Relaxed surfaces of Ta3NbC4 (Cmmm)

Miller indices refer to the conventional cell with roughly a = 6.4 Å, b = 9.0 Å, c = 3.2 Å. A slab's termination, or an adsorbate's site, needn't be the most stable one. Unless it was free, the lattice is the bulk crystal's, which may come from another functional.

A (201) slab (16 C, 4 Nb and 12 Ta atoms), relaxed in RPBE:
32
Lattice="6.3618 0 0 -0.0085 6.3618 0 0 0 21.6674" pbc="T T F"
C 1.595 1.597 7.416
C 4.762 1.597 7.412
C 1.591 4.764 7.412
C 4.758 4.764 7.394
Ta 3.179 3.183 7.595
Ta 6.355 3.182 7.607
Ta 3.174 6.36 7.607
Nb 6.35 6.358 7.61
C 3.169 3.173 9.645
C 0.008 0.008 9.676
C 3.173 0.008 9.665
C 0.004 3.173 9.665
Ta 1.585 1.587 9.784
Ta 4.773 1.586 9.783
Ta 1.58 4.775 9.783
Nb 4.77 4.777 9.781
Ta 0.004 0.004 11.883
Ta 3.178 0.005 11.884
Ta 0 3.178 11.884
Nb 3.172 3.176 11.887
C 1.581 1.583 11.991
C 4.778 1.583 12.002
C 1.577 4.78 12.002
C 4.773 4.779 12.022
Nb 1.592 1.594 14.057
Ta 4.768 1.593 14.061
Ta 1.587 4.77 14.061
Ta 4.763 4.77 14.072
C 3.184 3.189 14.274
C 6.351 3.189 14.256
C 3.18 6.356 14.256
C 6.347 6.356 14.252

A (201) slab with H added as an adsorbate (16 C, 1 H, 4 Nb and 12 Ta atoms), relaxed in RPBE with the first 16 atoms held:
33
Lattice="6.3618 0 0 -0.0085 6.3618 0 0 0 21.6674" pbc="T T F"
C 4.758 4.764 6.144
C 1.595 1.597 6.166
C 4.762 1.597 6.162
C 1.591 4.764 6.162
Ta 3.179 3.183 6.345
Ta 6.355 3.182 6.357
Ta 3.174 6.36 6.357
Nb 6.35 6.358 6.36
C 0.008 0.008 8.426
C 3.173 0.008 8.415
C 0.004 3.173 8.415
C 3.169 3.173 8.395
Ta 1.585 1.587 8.534
Ta 4.773 1.586 8.533
Ta 1.58 4.775 8.533
Nb 4.77 4.777 8.531
C 1.582 1.583 10.749
C 4.775 1.585 10.739
Ta 0.049 3.226 10.653
Nb 3.115 3.237 10.653
Ta 0.044 6.315 10.653
Ta 3.124 6.314 10.653
C 1.574 4.782 10.751
C 4.773 4.778 10.78
Nb 1.59 1.596 12.826
Ta 4.768 1.593 12.778
Ta 4.763 4.771 12.839
C 3.197 0.004 12.99
C 6.344 0.006 12.989
C 3.192 3.182 13.007
C 6.342 3.18 12.99
Ta 1.587 4.772 13.017
H 1.573 4.785 14.84

A (201) slab with H added as an adsorbate (16 C, 1 H, 4 Nb and 12 Ta atoms), relaxed in RPBE with the first 16 atoms held:
33
Lattice="6.3618 0 0 -0.0085 6.3618 0 0 0 21.6674" pbc="T T F"
C 4.758 4.764 6.144
C 1.595 1.597 6.166
C 4.762 1.597 6.162
C 1.591 4.764 6.162
Ta 3.179 3.183 6.345
Ta 6.355 3.182 6.357
Ta 3.174 6.36 6.357
Nb 6.35 6.358 6.36
C 0.008 0.008 8.426
C 3.173 0.008 8.415
C 0.004 3.173 8.415
C 3.169 3.173 8.395
Ta 1.585 1.587 8.534
Ta 4.773 1.586 8.533
Ta 1.58 4.775 8.533
Nb 4.77 4.777 8.531
Ta 3.186 0.002 10.648
Ta -0.002 3.186 10.648
Nb 3.181 3.185 10.552
Ta 0.002 0.001 10.663
C 1.587 1.589 10.745
C 4.776 1.59 10.758
C 1.583 4.778 10.758
C 4.77 4.777 10.781
Nb 1.575 1.577 12.815
Ta 4.794 1.579 12.822
Ta 1.573 4.794 12.821
Ta 4.79 4.796 12.835
C 0.001 0 13.042
C 3.193 0 12.997
C -0.004 3.193 12.997
C 3.197 3.201 13.446
H 3.174 3.177 14.568
